Relaxed structures from a DFT study of a vacancy of S in free-standing monolayer SnS (puckered)

They can include metastable forms and reference structures, such as a clean host or a free molecule. Learned potentials proposed many of the starting structures, and made any amorphous part.

A slab (S49Sn50, charge +2), relaxed in r2SCAN+rVV10:
99
Lattice="19.7938 0 0 0 21.7673 0 0 0 19" pbc="T T F"
Sn 19.696 21.695 7.539
Sn 3.967 0.064 7.787
Sn 11.868 0.055 7.8
Sn 7.887 4.346 7.785
Sn 11.756 4.438 7.82
Sn 15.713 4.42 7.774
Sn 4.007 4.458 7.771
Sn 15.962 8.546 7.831
Sn 0.035 8.611 7.845
Sn 3.907 8.67 7.805
Sn 7.792 8.759 7.821
Sn 11.731 8.833 7.841
Sn 7.919 13.018 7.818
Sn 11.97 13.03 7.808
Sn 15.883 12.995 7.806
Sn 19.784 12.991 7.796
Sn 3.895 13.06 7.791
Sn 3.988 17.34 7.813
Sn 19.786 17.343 7.794
Sn 7.954 17.437 7.787
Sn 11.916 17.401 7.778
Sn 15.856 17.383 7.813
Sn 7.924 21.745 7.765
Sn 15.869 0.128 7.983
S 5.944 2.614 8.22
S 2.074 2.697 8.163
S 10.081 11.103 8.218
S 13.88 11.284 8.247
S 1.987 15.647 8.25
S 6.008 15.594 8.224
S 9.922 15.704 8.213
S 5.908 20.044 8.212
S 9.931 20.024 8.215
S 17.81 20.062 8.243
S 13.949 20.17 8.245
S 9.866 2.634 8.268
S 13.742 2.728 8.269
S 14.206 6.561 8.259
S 17.911 6.843 8.297
S 2.005 6.888 8.281
S 5.902 6.977 8.328
S 9.805 7.095 8.262
S 17.839 11.25 8.265
S 1.969 11.295 8.282
S 5.926 11.379 8.251
S 17.808 15.643 8.261
S 13.898 15.657 8.258
S 1.859 20.169 8.253
Sn 19.46 3.687 8.398
S 19.329 1.371 9.749
S 16.442 4.171 10.239
S 7.931 0.391 10.312
S 3.983 0.47 10.323
S 7.894 4.806 10.331
S 3.951 9.174 10.335
S 15.847 13.437 10.349
S 0 13.474 10.335
S 3.966 13.51 10.337
S 11.898 13.506 10.338
S 0.004 17.802 10.334
S 3.931 17.869 10.34
S 7.911 17.875 10.318
S 11.926 17.872 10.303
S 11.859 0.472 10.35
S 3.964 4.717 10.362
S 11.764 4.926 10.362
S 12.125 8.85 10.377
S 0.02 9.064 10.39
S 15.879 9.102 10.353
S 7.857 9.247 10.369
S 8.077 13.353 10.358
S 15.884 17.908 10.366
S 15.717 0.514 10.523
Sn 2.134 2.358 10.709
S 0.146 4.794 10.671
Sn 5.989 2.161 10.759
Sn 9.847 2.16 10.801
Sn 13.713 2.292 10.808
Sn 17.859 6.378 10.84
Sn 2.073 6.583 10.837
Sn 9.777 6.612 10.808
Sn 13.696 6.673 10.777
Sn 1.951 10.85 10.823
Sn 13.944 10.821 10.781
Sn 17.853 10.824 10.808
Sn 5.845 10.945 10.807
Sn 9.8 10.956 10.764
Sn 1.954 15.216 10.798
Sn 5.983 15.16 10.753
Sn 13.896 15.198 10.793
Sn 17.817 15.172 10.803
Sn 9.974 15.264 10.75
Sn 1.958 19.552 10.76
Sn 5.953 19.632 10.754
Sn 9.908 19.59 10.756
Sn 13.862 19.62 10.795
Sn 17.86 19.557 10.762
Sn 5.931 6.485 10.851
Sn 17.505 2.11 11.461

A slab (S49Sn50, charge +2), relaxed in r2SCAN+rVV10:
99
Lattice="19.7938 0 0 0 21.7673 0 0 0 19" pbc="T T F"
Sn 19.681 21.651 7.64
Sn 4.067 4.375 8.099
Sn 3.974 0.046 8.202
Sn 19.736 4.105 8.203
Sn 7.938 4.355 8.164
Sn 11.756 4.42 8.204
Sn 15.668 4.494 8.234
Sn 0.017 8.676 8.186
Sn 3.916 8.685 8.188
Sn 15.891 8.658 8.209
Sn -0.001 13.006 8.2
Sn 15.865 13.022 8.22
Sn 3.932 13.051 8.214
Sn 0.018 17.347 8.198
Sn 3.975 17.353 8.247
Sn 7.94 17.416 8.239
Sn 11.901 17.404 8.243
Sn 15.849 17.406 8.219
Sn 7.926 21.696 8.191
Sn 11.863 21.742 8.193
Sn 15.817 0.129 8.253
Sn 7.805 8.722 8.251
Sn 11.766 8.801 8.256
Sn 7.947 12.988 8.271
Sn 11.927 13.052 8.266
S 2.097 2.603 8.38
S 17.808 20.095 8.524
S 6.007 2.62 8.601
S 13.743 2.739 8.65
S 14.111 6.657 8.635
S 1.994 6.91 8.585
S 17.836 6.958 8.629
S 9.872 2.623 8.67
S 5.871 6.924 8.698
S 9.834 7.08 8.682
S 10.026 11.112 8.658
S 1.979 11.296 8.667
S 5.946 11.337 8.682
S 13.857 11.318 8.68
S 17.828 11.258 8.651
S 1.99 15.622 8.663
S 5.962 15.621 8.668
S 9.909 15.69 8.693
S 13.902 15.66 8.695
S 17.824 15.665 8.655
S 5.908 20.014 8.668
S 9.919 19.97 8.655
S 13.901 20.091 8.66
S 1.825 20.31 8.776
S 18.539 1.881 8.972
S 7.948 0.382 10.729
S 11.858 0.438 10.731
S 4.037 0.568 10.728
S 16.181 4.387 10.75
S 3.867 4.607 10.708
S 0.048 4.773 10.713
S 7.903 4.83 10.716
S 0.024 9.071 10.739
S 3.939 9.135 10.728
S 15.852 9.121 10.748
S 19.789 13.46 10.741
S 0.003 17.832 10.728
S 15.746 0.555 10.797
S 11.79 4.906 10.754
S 12.066 8.92 10.799
S 7.848 9.148 10.808
S 8.021 13.374 10.805
S 15.862 13.443 10.762
S 3.965 13.475 10.763
S 11.887 13.493 10.8
S 11.93 17.848 10.776
S 3.902 17.872 10.775
S 7.9 17.854 10.777
S 15.928 17.953 10.764
Sn 2.186 2.422 10.923
Sn 1.964 6.531 11.123
Sn 17.882 19.64 11.061
Sn 9.881 2.135 11.199
Sn 6.06 2.195 11.158
Sn 13.74 2.251 11.194
Sn 17.862 6.444 11.157
Sn 5.917 6.472 11.206
Sn 9.811 6.589 11.232
Sn 13.711 6.649 11.17
Sn 1.959 10.84 11.206
Sn 9.858 10.822 11.199
Sn 17.85 10.833 11.191
Sn 5.851 10.897 11.227
Sn 13.937 10.86 11.214
Sn 5.977 15.149 11.197
Sn 1.965 15.192 11.207
Sn 9.939 15.241 11.226
Sn 13.889 15.196 11.223
Sn 17.829 15.19 11.199
Sn 1.943 19.551 11.24
Sn 5.945 19.598 11.204
Sn 9.916 19.563 11.205
Sn 13.873 19.639 11.202
Sn 17.671 2.263 11.36

A slab (S49Sn50), relaxed in r2SCAN+rVV10:
99
Lattice="19.7938 0 0 0 21.7673 0 0 0 19" pbc="T T F"
Sn 0.001 4.393 7.907
Sn 3.964 21.716 7.946
Sn 3.985 4.384 8.026
Sn 15.809 4.384 8.027
Sn -0.001 17.369 8.013
Sn 15.832 21.72 7.952
Sn 7.917 21.751 8.049
Sn 7.923 4.343 8.056
Sn 11.871 4.344 8.056
Sn 0.001 8.719 8.063
Sn 3.972 8.715 8.083
Sn 7.929 8.705 8.118
Sn 11.866 8.703 8.119
Sn 15.823 8.713 8.082
Sn 0 13.046 8.084
Sn 3.972 13.056 8.104
Sn 7.921 13.071 8.142
Sn 11.875 13.071 8.142
Sn 15.823 13.055 8.105
Sn 3.947 17.422 8.1
Sn 7.919 17.421 8.11
Sn 11.876 17.422 8.11
Sn 15.848 17.422 8.101
Sn 11.879 21.752 8.051
Sn 0.003 0.188 8.197
S 1.978 2.637 8.293
S 17.817 2.634 8.292
S 5.929 2.613 8.435
S 13.865 2.614 8.437
S 1.929 20.064 8.378
S 17.867 20.07 8.385
S 9.897 2.602 8.477
S 1.986 6.979 8.467
S 5.945 6.967 8.512
S 9.897 6.952 8.534
S 13.85 6.964 8.513
S 17.81 6.979 8.468
S 1.989 11.321 8.519
S 17.805 11.32 8.519
S 1.99 15.653 8.496
S 5.924 15.701 8.547
S 13.872 15.702 8.547
S 17.803 15.652 8.497
S 5.935 20.006 8.479
S 9.898 20.025 8.504
S 13.861 20.008 8.482
S 5.954 11.321 8.554
S 9.898 11.337 8.564
S 13.841 11.32 8.554
S 9.898 15.688 8.566
S 3.885 0.427 10.465
S 15.909 0.432 10.472
S 0.001 4.749 10.459
S -0.001 17.842 10.527
S 7.889 0.446 10.568
S 11.904 0.447 10.57
S 3.937 4.739 10.568
S 15.861 4.737 10.569
S 7.903 4.75 10.594
S 11.89 4.751 10.594
S 0.001 9.134 10.596
S 3.956 9.126 10.618
S 15.838 9.125 10.617
S 0 13.49 10.611
S 3.957 13.501 10.634
S 15.838 13.5 10.635
S 3.904 17.904 10.631
S 7.903 17.893 10.635
S 11.892 17.893 10.636
S 15.891 17.904 10.633
Sn 1.692 1.918 10.719
Sn 18.094 1.928 10.721
S 7.922 9.126 10.652
S 11.873 9.124 10.653
S 7.91 13.522 10.672
S 11.885 13.523 10.672
Sn 1.929 19.648 10.89
Sn 17.865 19.646 10.897
Sn 5.858 2.172 10.961
Sn 9.896 2.159 11.007
Sn 13.932 2.175 10.964
Sn 1.958 6.466 10.985
Sn 5.909 6.474 11.033
Sn 13.886 6.472 11.034
Sn 17.838 6.467 10.986
Sn 1.977 10.861 11.047
Sn 17.817 10.86 11.047
Sn 1.969 15.237 11.032
Sn 17.825 15.236 11.032
Sn 5.915 19.632 11.021
Sn 9.897 19.623 11.042
Sn 13.879 19.633 11.023
Sn 9.896 6.473 11.052
Sn 5.933 10.854 11.076
Sn 9.898 10.858 11.088
Sn 13.862 10.853 11.076
Sn 5.923 15.245 11.074
Sn 13.873 15.245 11.074
Sn 9.898 15.254 11.093

A slab (S49Sn50), relaxed in r2SCAN+rVV10:
99
Lattice="19.7938 0 0 0 21.7673 0 0 0 19" pbc="T T F"
Sn 0.159 21.457 7.643
Sn 19.695 4.488 8.042
Sn 3.95 21.674 7.96
S 1.901 2.855 8.148
Sn 3.95 4.508 8.147
Sn 19.76 17.225 8.093
Sn 3.994 17.274 8.117
Sn 7.934 0.03 8.172
Sn 7.923 4.331 8.24
Sn 7.915 17.369 8.24
S 2.046 19.713 8.174
Sn 11.914 21.74 8.242
Sn 15.92 0.055 8.337
Sn 3.97 8.737 8.286
Sn 7.964 8.71 8.343
Sn 19.749 8.784 8.306
Sn 3.992 13.006 8.26
Sn 19.768 13.018 8.268
Sn 15.774 13.063 8.35
Sn 15.86 17.441 8.281
Sn 11.879 17.474 8.317
Sn 11.934 4.323 8.351
Sn 15.937 4.279 8.427
Sn 11.88 8.648 8.391
Sn 15.759 8.756 8.352
Sn 7.948 13.05 8.35
Sn 11.871 13.077 8.38
S 5.849 2.637 8.488
S 5.906 20.054 8.524
S 1.999 15.564 8.579
S 9.882 20.05 8.643
S 13.892 20.001 8.644
S 17.97 20.079 8.605
S 9.905 2.597 8.675
S 1.937 7.009 8.691
S 5.968 7.005 8.714
S 1.983 11.301 8.718
S 5.968 11.27 8.745
S 5.977 15.587 8.706
S 17.749 15.558 8.669
S 9.876 15.68 8.729
S 13.932 2.588 8.778
S 9.895 6.903 8.774
S 13.864 6.917 8.797
S 17.751 7.084 8.759
S 9.936 11.329 8.813
S 13.793 11.315 8.84
S 17.763 11.319 8.756
S 13.891 15.761 8.765
S 17.993 2.563 8.857
Sn 1.123 1.262 9.961
S 3.579 0.505 10.431
S 19.766 4.909 10.645
S 0.021 17.711 10.596
S 3.91 17.86 10.636
S 7.788 0.468 10.685
S 3.926 4.776 10.71
S 7.837 17.931 10.747
Sn 1.917 19.561 10.725
S 11.88 0.394 10.774
S 7.848 4.672 10.788
S 3.946 9.12 10.824
S 19.785 9.182 10.84
S 0.009 13.486 10.789
S 3.968 13.473 10.781
S 11.852 17.906 10.819
S 15.979 17.979 10.808
S 15.87 0.277 10.854
S 11.873 4.717 10.886
S 15.897 4.778 10.931
S 7.937 9.132 10.881
S 11.857 9.073 10.926
S 15.802 9.165 10.899
S 7.93 13.488 10.88
S 15.8 13.507 10.876
S 11.881 13.606 10.903
Sn 5.686 2.196 10.992
Sn 1.987 15.242 11.144
Sn 5.875 19.646 11.066
Sn 17.979 19.618 11.108
Sn 9.842 2.11 11.192
Sn 5.916 6.456 11.224
Sn 2.052 6.572 11.208
Sn 5.943 15.203 11.237
Sn 17.819 15.232 11.211
Sn 9.896 19.631 11.186
Sn 13.986 19.777 11.202
Sn 13.976 2.018 11.289
Sn 9.865 6.409 11.285
Sn 13.856 6.459 11.323
Sn 17.782 6.623 11.275
Sn 9.903 10.847 11.334
Sn 1.986 10.902 11.255
Sn 5.948 10.86 11.273
Sn 17.792 10.912 11.289
Sn 9.893 15.322 11.267
Sn 13.862 15.315 11.293
Sn 18.629 2.625 11.351
Sn 13.807 10.857 11.357

A slab (S49Sn50), relaxed in r2SCAN+rVV10:
99
Lattice="19.7938 0 0 0 21.7673 0 0 0 19" pbc="T T F"
Sn 19.782 4.383 7.904
Sn 3.952 21.703 7.941
Sn 15.819 21.707 7.945
Sn 7.911 4.333 8.048
Sn 3.973 4.375 8.019
Sn 15.8 4.371 8.025
Sn 19.781 17.354 8.013
Sn 7.905 21.739 8.042
Sn 11.868 21.739 8.043
Sn 11.86 4.334 8.051
Sn 3.96 8.707 8.084
Sn 7.918 8.693 8.12
Sn 11.858 8.69 8.124
Sn 15.812 8.705 8.09
Sn 19.781 8.712 8.069
Sn 3.96 13.043 8.109
Sn 15.81 13.043 8.115
Sn 19.78 13.035 8.093
Sn 7.911 13.059 8.147
Sn 11.864 13.057 8.149
Sn 3.933 17.407 8.1
Sn 7.907 17.406 8.109
Sn 11.865 17.408 8.111
Sn 15.835 17.408 8.102
Sn 19.785 0.172 8.182
S 1.966 2.629 8.282
S 17.809 2.621 8.287
S 5.916 2.602 8.425
S 13.854 2.604 8.433
S 1.918 20.05 8.374
S 17.856 20.058 8.377
S 9.885 2.592 8.469
S 9.886 6.94 8.534
S 1.974 6.972 8.468
S 5.934 6.958 8.511
S 13.842 6.951 8.518
S 17.797 6.971 8.474
S 1.976 11.308 8.526
S 17.792 11.308 8.53
S 1.978 15.638 8.501
S 17.79 15.637 8.502
S 5.91 15.687 8.549
S 5.921 19.994 8.474
S 9.886 20.013 8.497
S 13.849 19.995 8.478
S 5.944 11.309 8.557
S 9.888 11.323 8.569
S 13.828 11.307 8.565
S 9.885 15.675 8.569
S 13.861 15.689 8.553
S 3.872 0.417 10.46
S 15.896 0.42 10.465
S 19.784 4.737 10.456
S 19.782 17.831 10.526
S 7.876 0.436 10.56
S 11.891 0.435 10.562
S 3.926 4.727 10.562
S 7.891 4.735 10.587
S 11.879 4.734 10.59
S 15.853 4.718 10.567
S 3.946 9.114 10.62
S 15.826 9.111 10.627
S 19.782 9.121 10.603
S 3.946 13.489 10.639
S 15.825 13.49 10.645
S 19.782 13.48 10.62
S 3.892 17.893 10.632
S 7.89 17.884 10.633
S 11.877 17.884 10.635
S 15.879 17.897 10.633
Sn 1.678 1.897 10.707
Sn 18.086 1.914 10.714
S 7.912 9.112 10.655
S 11.861 9.108 10.659
S 7.899 13.511 10.676
S 11.872 13.513 10.679
Sn 1.917 19.636 10.886
Sn 17.852 19.64 10.889
Sn 9.884 2.148 10.999
Sn 5.847 2.164 10.953
Sn 13.92 2.162 10.96
Sn 1.947 6.454 10.984
Sn 5.897 6.459 11.03
Sn 13.877 6.452 11.037
Sn 17.828 6.451 10.989
Sn 1.958 15.226 11.037
Sn 17.813 15.228 11.038
Sn 5.903 19.623 11.017
Sn 9.883 19.616 11.037
Sn 13.865 19.625 11.02
Sn 9.885 6.456 11.051
Sn 1.967 10.847 11.053
Sn 5.923 10.841 11.08
Sn 9.887 10.842 11.094
Sn 13.849 10.836 11.086
Sn 17.805 10.847 11.057
Sn 5.912 15.234 11.076
Sn 9.885 15.244 11.096
Sn 13.859 15.235 11.081

A slab (S49Sn50, charge +1, net moment 1 μB), relaxed in r2SCAN+rVV10:
99
Lattice="19.7938 0 0 0 21.7673 0 0 0 19" pbc="T T F"
Sn 3.992 21.681 7.848
Sn 4.031 4.457 7.908
Sn 19.783 4.464 7.876
S 2.011 2.754 8.027
Sn 7.927 4.327 7.984
Sn 15.833 4.345 8.046
Sn 11.846 4.369 8.05
Sn 3.993 8.74 8.04
Sn 0.097 21.747 7.977
Sn 7.937 21.745 8.01
Sn 15.85 0.081 8.11
Sn 0.011 8.742 8.055
Sn 7.937 8.731 8.097
Sn 15.838 8.718 8.121
Sn 3.983 13.037 8.101
Sn 19.788 13.027 8.109
Sn 3.974 17.339 8.063
Sn 19.765 17.306 8.058
Sn 7.939 17.392 8.113
Sn 11.892 21.734 8.064
Sn 11.902 8.659 8.155
Sn 7.978 13.04 8.169
Sn 11.907 13.047 8.188
Sn 15.822 13.042 8.166
Sn 11.903 17.444 8.167
Sn 15.866 17.418 8.173
S 5.925 2.602 8.321
S 1.971 19.915 8.272
S 17.897 2.585 8.389
S 2.003 7 8.422
S 5.929 20.011 8.435
S 9.897 2.601 8.466
S 13.835 2.652 8.496
S 13.924 6.872 8.536
S 5.963 6.998 8.488
S 9.893 6.966 8.528
S 17.809 6.99 8.491
S 1.987 11.303 8.531
S 1.977 15.627 8.512
S 9.905 20.006 8.511
S 5.985 11.326 8.557
S 9.971 11.273 8.602
S 13.842 11.293 8.623
S 17.8 11.3 8.564
S 5.963 15.63 8.56
S 17.782 15.6 8.575
S 9.927 15.704 8.608
S 13.905 15.725 8.625
S 13.912 20.053 8.561
S 17.916 20.189 8.582
S 3.795 0.495 10.347
Sn 1.507 1.732 10.287
S 0.067 4.78 10.444
S 7.842 0.451 10.526
S 3.943 4.723 10.469
S 7.866 4.725 10.53
S 11.84 0.436 10.589
S 15.815 0.59 10.632
S 15.98 4.645 10.625
S 11.84 4.8 10.599
S 0.016 9.106 10.602
S 3.979 9.125 10.585
S 7.933 9.125 10.647
S 0.013 13.458 10.647
S 3.969 13.467 10.636
S 0 17.8 10.581
S 3.92 17.875 10.593
S 7.876 17.905 10.636
S 11.936 9.003 10.709
S 15.851 9.105 10.667
S 7.964 13.471 10.704
S 11.901 13.529 10.721
S 15.83 13.455 10.707
S 11.898 17.916 10.696
S 15.921 17.939 10.708
Sn 1.959 19.581 10.829
Sn 5.801 2.231 10.857
Sn 17.638 2.487 10.921
Sn 2.02 6.492 10.948
Sn 9.814 2.156 11.001
Sn 13.749 2.214 11.04
Sn 5.89 6.455 11.001
Sn 13.789 6.523 11.05
Sn 17.925 6.516 11.003
Sn 5.914 19.639 10.988
Sn 9.812 6.481 11.05
Sn 2.002 10.842 11.062
Sn 9.925 10.796 11.122
Sn 13.884 10.819 11.143
Sn 17.839 10.84 11.093
Sn 5.942 10.852 11.086
Sn 1.987 15.198 11.06
Sn 5.959 15.188 11.089
Sn 9.919 15.249 11.137
Sn 17.83 15.178 11.109
Sn 9.878 19.636 11.059
Sn 17.899 19.586 11.082
Sn 13.869 19.66 11.096
Sn 13.884 15.228 11.152

A slab (S49Sn50, charge +1, net moment 1 μB), relaxed in r2SCAN+rVV10:
99
Lattice="19.7938 0 0 0 21.7673 0 0 0 19" pbc="T T F"
Sn 0.003 4.432 7.864
Sn 3.969 0.007 8.021
Sn 4.009 4.379 7.977
Sn 7.948 4.357 8.027
Sn 11.85 4.356 8.025
Sn 15.787 4.378 7.972
Sn 0.001 8.748 8.028
Sn 15.827 21.765 8.011
Sn 3.978 8.734 8.056
Sn 7.908 8.695 8.13
Sn 11.889 8.696 8.128
Sn 15.817 8.733 8.054
Sn 0.001 13.047 8.094
Sn 3.974 13.052 8.121
Sn 15.822 13.052 8.12
Sn 0.003 17.365 8.082
Sn 3.952 17.401 8.145
Sn 7.916 17.409 8.144
Sn 11.879 17.408 8.143
Sn 15.843 17.401 8.141
Sn 7.922 21.723 8.061
Sn 11.874 21.725 8.06
S 1.964 2.638 8.239
S 17.831 2.641 8.227
Sn 7.935 13.042 8.165
Sn 11.859 13.041 8.164
S 5.965 2.636 8.438
S 13.833 2.633 8.433
S 2.001 6.998 8.425
S 17.795 6.998 8.424
S 9.899 2.609 8.49
S 5.902 6.919 8.507
S 13.892 6.922 8.507
S 9.899 6.981 8.533
S 1.986 11.308 8.522
S 17.81 11.307 8.522
S 17.812 15.647 8.548
S 5.913 20.027 8.538
S 9.898 19.991 8.534
S 13.881 20.024 8.534
S 1.93 20.104 8.478
S 17.866 20.095 8.469
S 5.962 11.319 8.574
S 9.896 11.256 8.582
S 13.834 11.32 8.573
S 1.987 15.645 8.551
S 5.922 15.673 8.579
S 9.897 15.692 8.608
S 13.873 15.672 8.577
Sn -0.002 0.124 8.69
S 0 4.839 10.418
S 3.937 0.569 10.54
S 15.864 0.564 10.529
S 15.956 4.648 10.55
S 7.921 0.437 10.584
S 11.878 0.437 10.583
S 3.839 4.65 10.555
S 7.917 4.793 10.575
S 11.884 4.79 10.573
S 0.001 9.106 10.575
S 3.957 9.127 10.601
S 15.839 9.127 10.599
S 0.001 13.462 10.633
S 0.002 17.845 10.611
S 7.885 9.066 10.679
S 11.91 9.07 10.677
S 3.956 13.464 10.661
S 7.925 13.484 10.7
S 11.87 13.484 10.699
S 15.842 13.466 10.659
S 3.913 17.886 10.679
S 7.892 17.878 10.678
S 11.904 17.877 10.676
S 15.882 17.884 10.676
Sn 2.046 2.385 10.769
Sn 17.765 2.366 10.755
Sn 1.952 6.554 10.949
Sn 17.841 6.551 10.948
Sn 5.979 2.214 10.984
Sn 9.9 2.161 11.024
Sn 13.824 2.212 10.979
Sn 5.932 6.478 11.017
Sn 13.872 6.472 11.017
Sn 1.95 19.611 11.002
Sn 17.845 19.611 10.996
Sn 9.902 6.516 11.061
Sn 9.898 10.797 11.107
Sn 13.874 10.85 11.1
Sn 1.976 10.856 11.051
Sn 5.922 10.85 11.101
Sn 17.819 10.855 11.051
Sn 1.972 15.199 11.085
Sn 5.931 15.206 11.108
Sn 9.898 15.227 11.136
Sn 13.865 15.206 11.106
Sn 17.825 15.201 11.083
Sn 5.929 19.619 11.076
Sn 9.899 19.6 11.08
Sn 13.867 19.618 11.073

A slab (S49Sn50, charge +2), relaxed in HSE06:
99
Lattice="19.8228 0 0 0 22.1929 0 0 0 19" pbc="T T F"
Sn 19.708 22.142 7.566
Sn 3.946 0.087 7.827
Sn 11.865 0.062 7.803
Sn 7.887 4.441 7.782
Sn 15.71 4.544 7.75
Sn 4.01 4.56 7.776
Sn 11.743 4.554 7.815
Sn 15.986 8.688 7.818
Sn 0.03 8.794 7.845
Sn 3.914 8.874 7.809
Sn 7.772 8.981 7.826
Sn 11.703 9.065 7.83
Sn 7.905 13.308 7.826
Sn 11.985 13.284 7.812
Sn 15.901 13.262 7.816
Sn 19.798 13.273 7.808
Sn 3.873 13.359 7.808
Sn 3.984 17.681 7.826
Sn 15.867 17.737 7.826
Sn 19.793 17.714 7.817
Sn 7.955 17.783 7.812
Sn 11.926 17.753 7.796
Sn 7.914 22.184 7.778
Sn 15.863 0.12 7.969
S 2.073 2.803 8.139
S 5.942 2.712 8.18
S 9.865 2.73 8.227
S 13.732 2.857 8.215
S 14.236 6.706 8.215
S 2.018 7.089 8.24
S 9.785 7.325 8.205
S 10.085 11.365 8.178
S 13.901 11.543 8.211
S 17.858 11.52 8.225
S 1.958 11.576 8.248
S 5.909 11.679 8.211
S 6.012 15.927 8.203
S 1.969 16.012 8.225
S 13.907 16.01 8.23
S 17.825 16.003 8.238
S 9.925 16.05 8.194
S 5.893 20.487 8.188
S 9.925 20.461 8.181
S 13.942 20.594 8.224
S 17.95 7.001 8.259
S 5.9 7.172 8.285
S 17.816 20.518 8.258
S 1.845 20.615 8.273
Sn 19.481 3.783 8.388
S 19.352 1.477 9.741
S 16.485 4.273 10.202
S 7.926 0.447 10.316
S 11.86 0.535 10.339
S 7.897 4.956 10.314
S 11.747 5.108 10.346
S 15.908 9.3 10.329
S 3.944 9.41 10.333
S 15.864 13.744 10.349
S 11.913 13.803 10.333
S 19.809 13.788 10.342
S 3.938 18.241 10.343
S 7.909 18.274 10.33
S 11.924 18.267 10.313
S 3.974 0.551 10.351
S 3.968 4.861 10.357
S 12.145 9.045 10.355
S 0.015 9.284 10.379
S 7.841 9.512 10.368
S 8.084 13.638 10.363
S 3.95 13.836 10.352
S 19.806 18.202 10.353
S 15.882 18.293 10.37
S 15.704 0.596 10.5
S 0.16 4.931 10.637
Sn 5.993 2.233 10.716
Sn 13.712 2.368 10.745
Sn 2.131 2.459 10.678
Sn 9.765 6.788 10.743
Sn 13.687 6.848 10.724
Sn 13.962 11.005 10.731
Sn 9.771 11.23 10.718
Sn 5.975 15.467 10.723
Sn 9.988 15.555 10.716
Sn 5.946 20.028 10.716
Sn 9.91 19.994 10.713
Sn 9.846 2.218 10.751
Sn 17.88 6.482 10.79
Sn 5.934 6.631 10.797
Sn 2.08 6.73 10.784
Sn 17.869 11.036 10.755
Sn 1.936 11.079 10.778
Sn 5.826 11.2 10.761
Sn 1.931 15.541 10.766
Sn 13.914 15.5 10.755
Sn 17.827 15.481 10.772
Sn 1.957 19.918 10.762
Sn 17.854 19.936 10.768
Sn 13.864 20.015 10.762
Sn 17.495 2.187 11.434

A slab (S49Sn50, charge +1, net moment 1 μB), relaxed in HSE06:
99
Lattice="19.8228 0 0 0 22.1929 0 0 0 19" pbc="T T F"
Sn 4.02 4.544 7.934
Sn 19.8 4.548 7.909
Sn 3.977 22.09 7.877
S 1.997 2.842 8.041
Sn 7.925 4.41 8.005
Sn 0.101 22.14 8.014
Sn 7.936 22.174 8.041
Sn 15.845 4.424 8.068
Sn 11.849 4.456 8.072
Sn 0 8.91 8.082
Sn 3.987 8.912 8.063
Sn 7.934 8.904 8.109
Sn 15.849 8.881 8.138
Sn 3.977 13.292 8.127
Sn 19.806 13.28 8.136
Sn 19.783 17.638 8.089
Sn 3.97 17.671 8.089
Sn 7.94 17.734 8.142
Sn 11.903 22.164 8.097
Sn 15.875 0.104 8.168
Sn 11.904 8.823 8.162
Sn 7.979 13.291 8.186
Sn 11.911 13.293 8.203
Sn 15.833 13.29 8.188
Sn 15.877 17.747 8.198
Sn 11.912 17.789 8.198
S 5.917 2.688 8.3
S 1.964 20.316 8.266
S 9.898 2.682 8.446
S 17.908 2.678 8.393
S 1.994 7.171 8.406
S 5.927 20.429 8.418
S 13.84 2.735 8.476
S 13.925 7.037 8.501
S 9.892 7.131 8.491
S 5.959 7.168 8.459
S 17.826 7.155 8.467
S 17.815 11.549 8.539
S 1.979 11.555 8.511
S 5.982 11.579 8.528
S 1.968 15.958 8.497
S 5.962 15.966 8.542
S 9.908 20.435 8.492
S 9.969 11.521 8.575
S 13.852 11.539 8.592
S 17.798 15.931 8.56
S 9.935 16.048 8.588
S 13.908 16.058 8.606
S 13.935 20.494 8.556
S 17.933 20.618 8.613
Sn 1.499 1.759 10.268
S 3.775 0.529 10.364
S 7.833 0.498 10.547
S 7.865 4.849 10.542
S 0.055 4.914 10.467
S 3.948 4.864 10.484
S 11.843 0.477 10.613
S 15.99 4.762 10.64
S 11.841 4.935 10.612
S 0.003 9.313 10.621
S 3.975 9.338 10.601
S 3.916 18.248 10.609
S 19.819 18.167 10.606
S 15.832 0.674 10.677
S 11.939 9.202 10.708
S 7.933 9.333 10.652
S 15.86 9.311 10.674
S 0.002 13.746 10.667
S 15.84 13.745 10.721
S 3.966 13.757 10.655
S 7.964 13.765 10.712
S 11.904 13.815 10.726
S 7.879 18.287 10.654
S 11.907 18.307 10.716
S 15.925 18.303 10.723
Sn 5.797 2.279 10.824
Sn 1.954 19.949 10.82
Sn 17.638 2.594 10.922
Sn 2.018 6.632 10.921
Sn 9.816 2.202 10.972
Sn 13.749 2.273 11.017
Sn 5.898 6.594 10.966
Sn 9.811 6.619 11.006
Sn 17.937 6.645 10.971
Sn 13.792 6.658 11.008
Sn 1.992 11.055 11.032
Sn 5.943 11.068 11.049
Sn 1.979 15.487 11.037
Sn 5.912 20.015 10.963
Sn 9.884 20.025 11.032
Sn 9.933 10.999 11.085
Sn 13.885 11.021 11.103
Sn 17.851 11.049 11.059
Sn 5.958 15.481 11.063
Sn 9.923 15.538 11.106
Sn 13.89 15.514 11.123
Sn 17.841 15.465 11.085
Sn 17.913 19.931 11.097
Sn 13.883 20.043 11.078
